Relaxed structures from a DFT study of these cases:
- a 2-atom Ag cluster on bare monoclinic HfO2(-111)
- a single Ag adatom on bare monoclinic HfO2(-111)
- a 3-atom Ag cluster on bare monoclinic HfO2(-111)
- a 4-atom Ag cluster on bare monoclinic HfO2(-111)
- a 5-atom Ag cluster on bare monoclinic HfO2(-111)
- a 6-atom Ag cluster on bare monoclinic HfO2(-111)

They can include metastable forms and reference structures, such as a clean host or a free molecule. Learned potentials proposed many of the starting structures, and made any amorphous part.

A slab (Ag3Hf36O72, net moment 1 μB), relaxed in PBEsol with the first 36 atoms held:
111
Lattice="11.8704 0 0 -4.9449 11.0328 0 0 0 27.3" pbc="T T F"
O 7.924 3.174 2
O 2.319 6.852 2
O -3.286 10.529 2
O 10.59 0.416 2.448
O 4.985 4.093 2.448
O -0.62 7.771 2.448
O 4.385 0.5 2.553
O -1.22 4.177 2.553
O 5.045 7.855 2.553
O 8.164 0.628 2.949
Hf 9.442 2.306 2.904
O 2.559 4.306 2.949
Hf 3.837 5.984 2.904
O -3.046 7.983 2.949
Hf -1.768 9.662 2.904
O 1.771 1.988 3.136
O 8.036 5.665 3.136
O 2.431 9.343 3.136
Hf 3.79 2.556 3.16
Hf -1.815 6.234 3.16
Hf 4.451 9.911 3.16
Hf 6.25 0.095 3.445
Hf 0.579 0.316 3.425
Hf 0.645 3.772 3.445
Hf 6.844 3.994 3.425
Hf 6.91 7.45 3.445
Hf 1.239 7.671 3.425
O 5.826 2.098 3.943
O 0.221 5.776 3.943
O 6.486 9.454 3.943
O -0.571 2.208 4.154
O 5.695 5.886 4.154
O 0.09 9.564 4.154
O 8.513 3.06 4.492
O 2.908 6.738 4.492
O -2.697 10.416 4.492
O 3.737 2.892 5.131
O -1.873 6.573 5.132
O 4.397 10.252 5.125
O 6.632 0.185 5.494
O 1.031 3.858 5.496
O 7.296 7.528 5.498
O 0.226 0.265 5.731
O 6.499 3.944 5.727
O 0.886 7.617 5.73
Hf 5.479 2.016 6.025
Hf -0.126 5.699 6.022
Hf 6.153 9.373 6.03
O 4.208 0.429 6.196
O -1.395 4.104 6.181
O 4.875 7.779 6.195
Hf -0.281 2.242 6.276
Hf 5.976 5.918 6.271
Hf 0.376 9.602 6.277
Hf 8.538 3.535 6.49
Hf 2.927 7.215 6.492
Hf -2.685 10.881 6.508
O 9.647 1.676 6.594
O 4.035 5.348 6.571
O -1.56 9.027 6.58
Hf 8.37 0.079 6.734
Hf 2.766 3.756 6.745
Hf -2.841 7.456 6.754
O 1.763 1.833 7.049
O 2.416 9.193 7.038
O 8.021 5.515 7.062
O 7.223 1.925 7.272
O 1.616 5.595 7.276
O -3.985 9.277 7.268
O 4.525 2.893 7.637
O -1.098 6.553 7.631
O 5.141 10.216 7.615
O -0.234 2.774 8.274
O 5.998 6.375 8.292
O 0.417 10.114 8.279
O 8.821 3.589 8.619
O 3.238 7.24 8.607
O -2.372 10.921 8.638
O 8.034 0.01 8.826
O 2.439 3.681 8.832
O -3.192 7.363 8.84
Hf 1.419 1.768 9.341
Hf 7.614 2.014 9.321
Hf 7.713 5.444 9.296
Hf 2.013 5.678 9.324
Hf 2.056 9.149 9.339
Hf -3.571 9.376 9.401
O 0.166 0.132 9.454
Hf 4.476 3.234 9.603
Hf -1.12 6.891 9.593
O 0.899 7.46 9.6
Hf 5.114 10.582 9.575
O 6.495 3.814 9.657
O 5.71 1.492 9.844
Hf 5.037 7.165 9.834
O 6.336 8.828 9.784
Hf -1.17 3.466 9.87
O 0.118 5.146 9.882
Hf -0.531 10.839 9.882
O -1.598 8.886 10.099
O 9.477 1.61 10.201
O 3.883 5.298 10.224
O 3.291 1.713 10.311
O -2.334 5.356 10.315
O 3.926 9.025 10.301
O 0.321 2.557 10.774
O 6.621 6.314 10.799
O 1 9.964 10.774
Ag 7.515 7.749 12.114
Ag -3.16 10.159 12.191
Ag -3.669 8.749 14.413

A slab (Ag3Hf36O72, net moment 1 μB), relaxed in rev-vdW-DF2 with the first 36 atoms held:
111
Lattice="11.8704 0 0 -4.9449 11.0328 0 0 0 27.3" pbc="T T F"
O 7.924 3.174 2
O 2.319 6.852 2
O -3.286 10.529 2
O 10.59 0.416 2.448
O 4.985 4.093 2.448
O -0.62 7.771 2.448
O 4.385 0.5 2.553
O -1.22 4.177 2.553
O 5.045 7.855 2.553
O 8.164 0.628 2.949
Hf 9.442 2.306 2.904
O 2.559 4.306 2.949
Hf 3.837 5.984 2.904
O -3.046 7.983 2.949
Hf -1.768 9.662 2.904
O 1.771 1.988 3.136
O 8.036 5.665 3.136
O 2.431 9.343 3.136
Hf 3.79 2.556 3.16
Hf -1.815 6.234 3.16
Hf 4.451 9.911 3.16
Hf 6.25 0.095 3.445
Hf 0.579 0.316 3.425
Hf 0.645 3.772 3.445
Hf 6.844 3.994 3.425
Hf 6.91 7.45 3.445
Hf 1.239 7.671 3.425
O 5.826 2.098 3.943
O 0.221 5.776 3.943
O 6.486 9.454 3.943
O -0.571 2.208 4.154
O 5.695 5.886 4.154
O 0.09 9.564 4.154
O 8.513 3.06 4.492
O 2.908 6.738 4.492
O -2.697 10.416 4.492
O 3.734 2.896 5.145
O -1.876 6.578 5.146
O 4.394 10.257 5.138
O 6.637 0.187 5.508
O 1.037 3.86 5.51
O 7.302 7.529 5.511
O 6.495 3.943 5.748
O 0.222 0.265 5.753
O 0.882 7.615 5.752
Hf 5.48 2.021 6.047
Hf -0.125 5.703 6.044
Hf 6.154 9.376 6.051
O 4.206 0.429 6.215
O -1.398 4.104 6.196
O 4.873 7.778 6.21
Hf -0.281 2.245 6.302
Hf 5.976 5.92 6.295
Hf 0.376 9.604 6.303
Hf 8.536 3.531 6.512
Hf 2.925 7.211 6.514
Hf -2.687 10.878 6.531
O 9.648 1.671 6.622
O 4.034 5.344 6.592
O -1.56 9.023 6.606
Hf 8.368 0.07 6.761
Hf 2.765 3.749 6.772
Hf -2.843 7.447 6.783
O 1.763 1.832 7.077
O 8.023 5.513 7.091
O 2.416 9.191 7.065
O 7.216 1.921 7.311
O 1.608 5.59 7.316
O -3.991 9.272 7.306
O 4.528 2.885 7.681
O -1.097 6.54 7.677
O 5.138 10.198 7.656
O -0.239 2.782 8.318
O 5.992 6.368 8.335
O 0.412 10.109 8.323
O 3.245 7.238 8.642
O 8.828 3.587 8.655
O -2.366 10.922 8.677
O 8.035 0.005 8.87
O 2.439 3.678 8.877
O -3.195 7.359 8.887
Hf 1.42 1.769 9.392
Hf 7.611 2.009 9.373
Hf 7.711 5.442 9.35
Hf 2.009 5.676 9.377
Hf 2.058 9.149 9.396
O 0.157 0.138 9.474
Hf -3.577 9.374 9.451
O 0.895 7.461 9.647
Hf 5.112 10.577 9.629
Hf 4.473 3.23 9.663
O 6.494 3.812 9.715
Hf -1.124 6.889 9.654
O 6.337 8.825 9.844
O 5.709 1.483 9.9
Hf -1.177 3.461 9.935
Hf 5.035 7.16 9.898
Hf -0.537 10.83 9.945
O 0.118 5.141 9.951
O -1.609 8.886 10.173
O 9.47 1.607 10.276
O 3.875 5.298 10.301
O 3.285 1.709 10.388
O -2.343 5.351 10.395
O 3.921 9.017 10.381
O 0.323 2.546 10.843
O 1.004 9.959 10.844
O 6.625 6.312 10.865
Ag 7.592 7.68 12.251
Ag -3.319 10.245 12.285
Ag -3.255 8.619 14.482

A slab (Ag4Hf36O72), relaxed in r2SCAN+rVV10 with the first 36 atoms held:
112
Lattice="11.8704 0 0 -4.9449 11.0328 0 0 0 27.3" pbc="T T F"
O 7.924 3.174 2
O 2.319 6.852 2
O -3.286 10.529 2
O 10.59 0.416 2.448
O 4.985 4.093 2.448
O -0.62 7.771 2.448
O 4.385 0.5 2.553
O -1.22 4.177 2.553
O 5.045 7.855 2.553
O 8.164 0.628 2.949
Hf 9.442 2.306 2.904
O 2.559 4.306 2.949
Hf 3.837 5.984 2.904
O -3.046 7.983 2.949
Hf -1.768 9.662 2.904
O 1.771 1.988 3.136
O 8.036 5.665 3.136
O 2.431 9.343 3.136
Hf 3.79 2.556 3.16
Hf -1.815 6.234 3.16
Hf 4.451 9.911 3.16
Hf 6.25 0.095 3.445
Hf 0.579 0.316 3.425
Hf 0.645 3.772 3.445
Hf 6.844 3.994 3.425
Hf 6.91 7.45 3.445
Hf 1.239 7.671 3.425
O 5.826 2.098 3.943
O 0.221 5.776 3.943
O 6.486 9.454 3.943
O -0.571 2.208 4.154
O 5.695 5.886 4.154
O 0.09 9.564 4.154
O 8.513 3.06 4.492
O 2.908 6.738 4.492
O -2.697 10.416 4.492
O 3.738 2.902 5.123
O -1.861 6.582 5.128
O 4.394 10.268 5.14
O 6.647 0.176 5.504
O 1.031 3.859 5.494
O 7.299 7.542 5.495
O 0.226 0.269 5.733
O 6.487 3.938 5.737
O 0.891 7.624 5.732
Hf 5.497 2.018 6.039
Hf -0.12 5.703 6.031
Hf 6.132 9.39 6.038
O 4.216 0.422 6.177
O -1.399 4.112 6.189
O 4.869 7.782 6.165
Hf -0.291 2.252 6.278
Hf 5.978 5.925 6.27
Hf 0.381 9.605 6.276
Hf 8.529 3.519 6.497
Hf 2.937 7.223 6.499
Hf -2.669 10.893 6.491
O 9.654 1.68 6.595
O 4.048 5.349 6.603
O -1.566 9.035 6.579
Hf 2.766 3.756 6.727
Hf -2.835 7.449 6.725
Hf 8.376 0.085 6.788
O 1.757 1.838 7.047
O 8.034 5.521 7.019
O 2.421 9.199 7.064
O 7.232 1.916 7.285
O 1.616 5.606 7.276
O -3.992 9.286 7.276
O 4.446 2.82 7.614
O -1.082 6.571 7.636
O 5.157 10.209 7.663
O -0.196 2.818 8.274
O 6.052 6.495 8.265
O 0.391 10.082 8.29
O 8.839 3.625 8.634
O 3.254 7.243 8.613
O -2.379 10.942 8.617
O 2.434 3.691 8.834
O -3.169 7.37 8.812
O 8.011 0.01 8.897
Hf 7.716 5.461 9.247
Hf 1.433 1.778 9.302
O 6.401 3.844 9.254
Hf 2.019 5.695 9.324
Hf -3.6 9.362 9.327
Hf 7.609 2.057 9.414
Hf 2.07 9.159 9.353
O 0.23 0.116 9.589
Hf 4.455 3.232 9.572
Hf -1.12 6.939 9.601
O 0.898 7.481 9.628
Hf 5.133 10.569 9.666
O 5.678 1.508 9.814
Hf -1.199 3.528 9.84
O 9.641 1.598 9.921
O 0.122 5.17 9.86
Hf 5.086 7.132 9.866
O 6.388 8.802 9.898
Hf -0.527 10.853 9.876
O 3.885 5.286 10.223
O -1.733 8.97 10.217
O 3.246 1.688 10.328
O -2.306 5.42 10.286
O 3.916 8.973 10.358
O 0.313 2.575 10.807
O 6.591 6.149 10.783
O 0.989 9.98 10.786
Ag 7.251 4.133 11.879
Ag 11.157 1.147 12.197
Ag 8.468 1.898 12.393
Ag 4.422 10.342 12.632

A slab (Ag4Hf36O72), relaxed in r2SCAN+rVV10 with the first 36 atoms held:
112
Lattice="11.8704 0 0 -4.9449 11.0328 0 0 0 27.3" pbc="T T F"
O 7.924 3.174 2
O 2.319 6.852 2
O -3.286 10.529 2
O 10.59 0.416 2.448
O 4.985 4.093 2.448
O -0.62 7.771 2.448
O 4.385 0.5 2.553
O -1.22 4.177 2.553
O 5.045 7.855 2.553
O 8.164 0.628 2.949
Hf 9.442 2.306 2.904
O 2.559 4.306 2.949
Hf 3.837 5.984 2.904
O -3.046 7.983 2.949
Hf -1.768 9.662 2.904
O 1.771 1.988 3.136
O 8.036 5.665 3.136
O 2.431 9.343 3.136
Hf 3.79 2.556 3.16
Hf -1.815 6.234 3.16
Hf 4.451 9.911 3.16
Hf 6.25 0.095 3.445
Hf 0.579 0.316 3.425
Hf 0.645 3.772 3.445
Hf 6.844 3.994 3.425
Hf 6.91 7.45 3.445
Hf 1.239 7.671 3.425
O 5.826 2.098 3.943
O 0.221 5.776 3.943
O 6.486 9.454 3.943
O -0.571 2.208 4.154
O 5.695 5.886 4.154
O 0.09 9.564 4.154
O 8.513 3.06 4.492
O 2.908 6.738 4.492
O -2.697 10.416 4.492
O 3.736 2.901 5.13
O -1.868 6.567 5.133
O 4.395 10.257 5.133
O 6.638 0.177 5.501
O 1.032 3.86 5.499
O 7.3 7.529 5.495
O 0.224 0.264 5.734
O 6.492 3.944 5.734
O 0.889 7.62 5.729
Hf 5.484 2.03 6.049
Hf -0.118 5.699 6.032
Hf 6.143 9.38 6.027
O 4.218 0.422 6.204
O -1.395 4.11 6.202
O 4.872 7.784 6.18
Hf -0.285 2.249 6.277
Hf 5.976 5.921 6.278
Hf 0.375 9.598 6.274
Hf 8.534 3.519 6.5
Hf 2.934 7.224 6.495
Hf -2.673 10.89 6.494
O 9.649 1.674 6.581
O 4.042 5.361 6.598
O -1.574 9.026 6.56
Hf -2.834 7.437 6.735
Hf 8.364 0.085 6.753
Hf 2.777 3.752 6.753
O 1.758 1.839 7.047
O 8.031 5.508 7.055
O 2.418 9.203 7.052
O 7.23 1.923 7.278
O 1.616 5.608 7.282
O -3.999 9.269 7.276
O 4.477 2.865 7.632
O -1.077 6.58 7.642
O 5.166 10.221 7.638
O -0.244 2.753 8.281
O 6.039 6.464 8.283
O 0.377 10.015 8.301
O 3.223 7.274 8.616
O -2.387 10.898 8.596
O 8.84 3.583 8.65
O -3.172 7.357 8.829
O 8.014 0.008 8.85
O 2.433 3.692 8.859
Hf 1.391 1.78 9.327
Hf 7.704 5.442 9.294
Hf 2.001 5.709 9.326
Hf -3.603 9.351 9.329
Hf 7.639 2.022 9.385
O 6.426 3.817 9.396
Hf 2.068 9.166 9.369
O 0.23 0.095 9.624
Hf -1.131 6.92 9.612
Hf 5.141 10.557 9.601
O 5.673 1.464 9.719
Hf 4.435 3.228 9.651
O 0.892 7.493 9.697
O 0.096 5.171 9.83
Hf -1.175 3.495 9.887
Hf 5.057 7.153 9.859
O 6.381 8.797 9.884
Hf -0.57 10.822 9.852
O 9.618 1.525 10.073
O 3.859 5.337 10.208
O -1.736 8.966 10.236
O 3.238 1.629 10.285
O -2.326 5.407 10.314
O 3.93 9.03 10.338
O 0.348 2.616 10.78
O 6.558 6.179 10.806
O 1.002 10.056 10.81
Ag 6.337 4.291 12.073
Ag 6.16 1.601 12.153
Ag 8.589 2.771 12.229
Ag 4.004 3.128 12.725

A slab (Ag4Hf36O72), relaxed in r2SCAN+rVV10 with the first 36 atoms held:
112
Lattice="11.8704 0 0 -4.9449 11.0328 0 0 0 27.3" pbc="T T F"
O 7.924 3.174 2
O 2.319 6.852 2
O -3.286 10.529 2
O 10.59 0.416 2.448
O 4.985 4.093 2.448
O -0.62 7.771 2.448
O 4.385 0.5 2.553
O -1.22 4.177 2.553
O 5.045 7.855 2.553
O 8.164 0.628 2.949
Hf 9.442 2.306 2.904
O 2.559 4.306 2.949
Hf 3.837 5.984 2.904
O -3.046 7.983 2.949
Hf -1.768 9.662 2.904
O 1.771 1.988 3.136
O 8.036 5.665 3.136
O 2.431 9.343 3.136
Hf 3.79 2.556 3.16
Hf -1.815 6.234 3.16
Hf 4.451 9.911 3.16
Hf 6.25 0.095 3.445
Hf 0.579 0.316 3.425
Hf 0.645 3.772 3.445
Hf 6.844 3.994 3.425
Hf 6.91 7.45 3.445
Hf 1.239 7.671 3.425
O 5.826 2.098 3.943
O 0.221 5.776 3.943
O 6.486 9.454 3.943
O -0.571 2.208 4.154
O 5.695 5.886 4.154
O 0.09 9.564 4.154
O 8.513 3.06 4.492
O 2.908 6.738 4.492
O -2.697 10.416 4.492
O 3.734 2.887 5.126
O -1.872 6.555 5.133
O 4.392 10.252 5.135
O 6.634 0.166 5.501
O 1.025 3.86 5.496
O 7.293 7.528 5.5
O 0.23 0.264 5.734
O 6.495 3.943 5.731
O 0.894 7.617 5.731
Hf 5.501 2.023 6.043
Hf -0.123 5.696 6.034
Hf 6.138 9.388 6.031
O 4.229 0.426 6.235
O -1.391 4.105 6.226
O 4.879 7.785 6.204
Hf -0.282 2.244 6.281
Hf 5.972 5.914 6.271
Hf 0.373 9.589 6.274
Hf 8.531 3.502 6.511
Hf 2.935 7.215 6.49
O -1.583 9.024 6.542
Hf -2.67 10.893 6.493
O 9.654 1.668 6.581
O 4.029 5.361 6.565
Hf 2.766 3.755 6.733
Hf -2.836 7.436 6.734
Hf 8.363 0.096 6.765
O 1.766 1.837 7.043
O 8.022 5.497 7.06
O 2.422 9.194 7.063
O 7.234 1.917 7.27
O 1.617 5.6 7.28
O -3.991 9.277 7.271
O 4.504 2.925 7.607
O -1.077 6.585 7.639
O 5.171 10.241 7.645
O -0.229 2.739 8.287
O 6.001 6.377 8.294
O 0.364 9.947 8.299
O 3.219 7.253 8.62
O -2.38 10.91 8.614
O 8.797 3.562 8.666
O 2.445 3.678 8.836
O -3.184 7.347 8.815
O 3.074 11.027 8.858
Hf 7.698 5.414 9.272
Hf 2.004 5.678 9.336
Hf 2.085 9.115 9.322
Hf -3.609 9.343 9.325
Hf 1.408 1.783 9.355
Hf 7.619 1.99 9.478
O 0.241 0.095 9.633
O 5.618 1.42 9.565
Hf 4.463 3.196 9.583
O 6.454 3.785 9.62
Hf -1.13 6.91 9.609
Hf 5.139 10.57 9.612
O 0.9 7.465 9.689
O 0.094 5.157 9.832
O 6.362 8.8 9.842
Hf -0.572 10.822 9.828
Hf -1.175 3.461 9.889
Hf 5.057 7.138 9.869
O 9.64 1.554 10.073
O 3.87 5.304 10.231
O -1.754 8.943 10.232
O 3.272 1.663 10.335
O -2.331 5.385 10.283
O 3.929 9.01 10.328
O 0.359 2.613 10.787
O 6.617 6.269 10.794
O 0.982 9.976 10.798
Ag 6.983 0.557 11.926
Ag 8.102 2.781 12.548
Ag 7.734 5.473 12.483
Ag 9.538 4.51 14.05

A slab (Ag4Hf36O72), relaxed in r2SCAN+rVV10 with the first 36 atoms held:
112
Lattice="11.8704 0 0 -4.9449 11.0328 0 0 0 27.3" pbc="T T F"
O 7.924 3.174 2
O 2.319 6.852 2
O -3.286 10.529 2
O 10.59 0.416 2.448
O 4.985 4.093 2.448
O -0.62 7.771 2.448
O 4.385 0.5 2.553
O -1.22 4.177 2.553
O 5.045 7.855 2.553
O 8.164 0.628 2.949
Hf 9.442 2.306 2.904
O 2.559 4.306 2.949
Hf 3.837 5.984 2.904
O -3.046 7.983 2.949
Hf -1.768 9.662 2.904
O 1.771 1.988 3.136
O 8.036 5.665 3.136
O 2.431 9.343 3.136
Hf 3.79 2.556 3.16
Hf -1.815 6.234 3.16
Hf 4.451 9.911 3.16
Hf 6.25 0.095 3.445
Hf 0.579 0.316 3.425
Hf 0.645 3.772 3.445
Hf 6.844 3.994 3.425
Hf 6.91 7.45 3.445
Hf 1.239 7.671 3.425
O 5.826 2.098 3.943
O 0.221 5.776 3.943
O 6.486 9.454 3.943
O -0.571 2.208 4.154
O 5.695 5.886 4.154
O 0.09 9.564 4.154
O 8.513 3.06 4.492
O 2.908 6.738 4.492
O -2.697 10.416 4.492
O 3.736 2.904 5.13
O -1.869 6.581 5.127
O 4.397 10.244 5.132
O 6.641 0.175 5.496
O 1.032 3.854 5.5
O 7.297 7.54 5.498
O 0.23 0.266 5.73
O 6.491 3.943 5.735
O 0.889 7.624 5.734
Hf 5.485 2.025 6.026
Hf -0.119 5.707 6.047
Hf 6.148 9.376 6.032
O 4.213 0.431 6.173
O -1.387 4.102 6.197
O 4.871 7.788 6.197
Hf -0.286 2.24 6.272
Hf 5.98 5.926 6.278
Hf 0.371 9.597 6.278
Hf 8.538 3.54 6.493
Hf 2.929 7.202 6.5
Hf -2.67 10.908 6.495
O 9.638 1.668 6.562
O 4.046 5.35 6.584
O -1.561 9.038 6.602
Hf 8.376 0.083 6.734
Hf 2.76 3.766 6.75
Hf -2.828 7.431 6.748
O 8.024 5.518 7.044
O 1.759 1.848 7.051
O 2.425 9.186 7.057
O 7.215 1.914 7.274
O 1.629 5.602 7.271
O -3.986 9.287 7.279
O 4.506 2.862 7.638
O -1.129 6.538 7.628
O 5.19 10.253 7.643
O -0.279 2.67 8.295
O 6.027 6.441 8.279
O 0.438 10.156 8.279
O 8.83 3.547 8.594
O 3.24 7.261 8.649
O -2.376 10.956 8.614
O 8.042 0.005 8.828
O 2.41 3.689 8.843
O -3.168 7.373 8.854
Hf 7.613 1.996 9.324
Hf 7.658 5.462 9.326
Hf 2.103 9.121 9.297
Hf -3.601 9.388 9.322
Hf 1.415 1.815 9.365
Hf 2.04 5.7 9.379
O 0.824 7.499 9.38
Hf 4.488 3.207 9.597
O 6.5 3.778 9.608
Hf -1.165 6.911 9.641
Hf 5.139 10.604 9.61
O 0.235 0.145 9.682
O 0.071 5.147 9.717
Hf -1.223 3.473 9.846
O 6.367 8.854 9.84
O 5.73 1.447 9.895
Hf 5.093 7.178 9.888
Hf -0.543 10.835 9.855
O 4.018 5.199 10.068
O 9.48 1.614 10.232
O -1.744 9.019 10.203
O 3.275 1.678 10.331
O -2.364 5.312 10.285
O 3.943 9.088 10.31
O 0.351 2.706 10.808
O 6.616 6.293 10.779
O 0.951 9.85 10.805
Ag 0.598 5.259 12.148
Ag 0.692 7.957 12.071
Ag 2.991 6.51 12.192
Ag -1.611 6.731 12.68

A slab (Ag4Hf36O72), relaxed in r2SCAN+rVV10 with the first 36 atoms held:
112
Lattice="11.8704 0 0 -4.9449 11.0328 0 0 0 27.3" pbc="T T F"
O 7.924 3.174 2
O 2.319 6.852 2
O -3.286 10.529 2
O 10.59 0.416 2.448
O 4.985 4.093 2.448
O -0.62 7.771 2.448
O 4.385 0.5 2.553
O -1.22 4.177 2.553
O 5.045 7.855 2.553
O 8.164 0.628 2.949
Hf 9.442 2.306 2.904
O 2.559 4.306 2.949
Hf 3.837 5.984 2.904
O -3.046 7.983 2.949
Hf -1.768 9.662 2.904
O 1.771 1.988 3.136
O 8.036 5.665 3.136
O 2.431 9.343 3.136
Hf 3.79 2.556 3.16
Hf -1.815 6.234 3.16
Hf 4.451 9.911 3.16
Hf 6.25 0.095 3.445
Hf 0.579 0.316 3.425
Hf 0.645 3.772 3.445
Hf 6.844 3.994 3.425
Hf 6.91 7.45 3.445
Hf 1.239 7.671 3.425
O 5.826 2.098 3.943
O 0.221 5.776 3.943
O 6.486 9.454 3.943
O -0.571 2.208 4.154
O 5.695 5.886 4.154
O 0.09 9.564 4.154
O 8.513 3.06 4.492
O 2.908 6.738 4.492
O -2.697 10.416 4.492
O 3.741 2.908 5.12
O -1.858 6.587 5.125
O 4.397 10.273 5.137
O 6.647 0.176 5.503
O 1.032 3.86 5.493
O 7.299 7.543 5.493
O 0.226 0.27 5.736
O 6.488 3.939 5.738
O 0.893 7.625 5.734
Hf 5.5 2.017 6.038
Hf -0.117 5.702 6.029
Hf 6.135 9.389 6.036
O 4.216 0.425 6.165
O -1.399 4.114 6.177
O 4.869 7.784 6.156
Hf -0.289 2.251 6.276
Hf 5.979 5.923 6.269
Hf 0.382 9.603 6.274
Hf 8.531 3.524 6.495
Hf 2.939 7.228 6.498
Hf -2.666 10.898 6.491
O 9.659 1.678 6.601
O 4.053 5.347 6.612
O -1.56 9.034 6.588
Hf 2.768 3.758 6.723
Hf -2.834 7.451 6.721
Hf 8.377 0.087 6.785
O 1.757 1.838 7.046
O 8.037 5.522 7.013
O 2.424 9.2 7.061
O 7.237 1.917 7.282
O 1.622 5.608 7.272
O -3.986 9.287 7.271
O 4.445 2.813 7.611
O -1.083 6.562 7.637
O 5.156 10.201 7.662
O -0.185 2.843 8.265
O 6.062 6.516 8.257
O 0.402 10.104 8.281
O 8.844 3.634 8.631
O 3.264 7.249 8.611
O -2.371 10.947 8.614
O 2.44 3.696 8.831
O -3.166 7.374 8.808
O 8.017 0.017 8.894
O 6.403 3.854 9.226
Hf 7.725 5.464 9.243
Hf 1.443 1.783 9.3
Hf 2.026 5.699 9.318
Hf 2.08 9.165 9.349
Hf -3.593 9.364 9.32
Hf 7.618 2.062 9.408
O 0.236 0.122 9.562
Hf 4.461 3.242 9.566
Hf -1.113 6.945 9.597
O 0.901 7.492 9.594
Hf 5.143 10.579 9.659
O 5.687 1.519 9.821
Hf -1.189 3.536 9.832
O 9.653 1.605 9.909
O 0.136 5.179 9.88
Hf 5.096 7.136 9.859
O 6.397 8.81 9.907
Hf -0.516 10.862 9.869
O 3.891 5.29 10.218
O -1.725 8.974 10.209
O 3.253 1.693 10.321
O -2.296 5.425 10.279
O 3.922 8.977 10.357
O 0.316 2.568 10.802
O 6.595 6.144 10.776
O 0.994 9.976 10.781
Ag 7.261 4.11 11.839
Ag 11.148 1.133 12.184
Ag 8.484 1.888 12.371
Ag 4.391 10.331 12.565

A slab (Ag4Hf36O72), relaxed in r2SCAN+rVV10 with the first 36 atoms held:
112
Lattice="11.8704 0 0 -4.9449 11.0328 0 0 0 27.3" pbc="T T F"
O 7.924 3.174 2
O 2.319 6.852 2
O -3.286 10.529 2
O 10.59 0.416 2.448
O 4.985 4.093 2.448
O -0.62 7.771 2.448
O 4.385 0.5 2.553
O -1.22 4.177 2.553
O 5.045 7.855 2.553
O 8.164 0.628 2.949
Hf 9.442 2.306 2.904
O 2.559 4.306 2.949
Hf 3.837 5.984 2.904
O -3.046 7.983 2.949
Hf -1.768 9.662 2.904
O 1.771 1.988 3.136
O 8.036 5.665 3.136
O 2.431 9.343 3.136
Hf 3.79 2.556 3.16
Hf -1.815 6.234 3.16
Hf 4.451 9.911 3.16
Hf 6.25 0.095 3.445
Hf 0.579 0.316 3.425
Hf 0.645 3.772 3.445
Hf 6.844 3.994 3.425
Hf 6.91 7.45 3.445
Hf 1.239 7.671 3.425
O 5.826 2.098 3.943
O 0.221 5.776 3.943
O 6.486 9.454 3.943
O -0.571 2.208 4.154
O 5.695 5.886 4.154
O 0.09 9.564 4.154
O 8.513 3.06 4.492
O 2.908 6.738 4.492
O -2.697 10.416 4.492
O 3.733 2.89 5.125
O -1.872 6.557 5.131
O 4.392 10.256 5.134
O 6.637 0.166 5.499
O 1.027 3.861 5.495
O 7.296 7.528 5.499
O 0.228 0.266 5.733
O 6.493 3.944 5.731
O 0.893 7.618 5.731
Hf 5.501 2.021 6.042
Hf -0.123 5.694 6.033
Hf 6.138 9.386 6.03
O 4.225 0.427 6.225
O -1.394 4.106 6.221
O 4.876 7.785 6.197
Hf -0.281 2.246 6.284
Hf 5.973 5.915 6.27
Hf 0.374 9.589 6.273
Hf 8.53 3.503 6.512
Hf 2.934 7.216 6.492
O -1.578 9.024 6.544
Hf -2.672 10.896 6.493
O 9.658 1.668 6.582
O 4.033 5.361 6.568
Hf 2.767 3.757 6.733
Hf -2.835 7.441 6.732
Hf 8.364 0.099 6.765
O 1.768 1.838 7.041
O 8.023 5.497 7.057
O 2.426 9.194 7.061
O 7.232 1.917 7.269
O 1.617 5.601 7.282
O -3.992 9.279 7.271
O 4.504 2.921 7.605
O -1.073 6.588 7.635
O 5.172 10.236 7.644
O -0.226 2.754 8.289
O 6.004 6.389 8.294
O 0.367 9.96 8.295
O 3.228 7.253 8.618
O -2.37 10.907 8.61
O 8.8 3.559 8.666
O 2.445 3.68 8.836
O -3.185 7.353 8.809
O 3.073 11.031 8.856
Hf 7.699 5.413 9.265
Hf 2.01 5.679 9.336
Hf 2.091 9.117 9.317
Hf -3.605 9.343 9.323
Hf 1.41 1.784 9.352
Hf 7.624 1.991 9.481
O 0.242 0.098 9.624
O 5.622 1.423 9.569
Hf 4.463 3.198 9.58
O 6.45 3.789 9.601
Hf -1.124 6.917 9.601
Hf 5.143 10.57 9.61
O 0.903 7.47 9.673
O 0.104 5.161 9.843
Hf -0.569 10.827 9.827
Hf -1.172 3.466 9.897
Hf 5.064 7.139 9.873
O 6.371 8.803 9.858
O 9.653 1.55 10.064
O 3.876 5.303 10.23
O -1.748 8.941 10.227
O 3.269 1.666 10.335
O -2.326 5.394 10.26
O 3.93 9.011 10.328
O 0.365 2.611 10.787
O 6.624 6.261 10.797
O 0.984 9.972 10.795
Ag 6.979 0.553 11.918
Ag 7.831 5.435 12.427
Ag 8.186 2.748 12.48
Ag 9.843 4.465 13.737
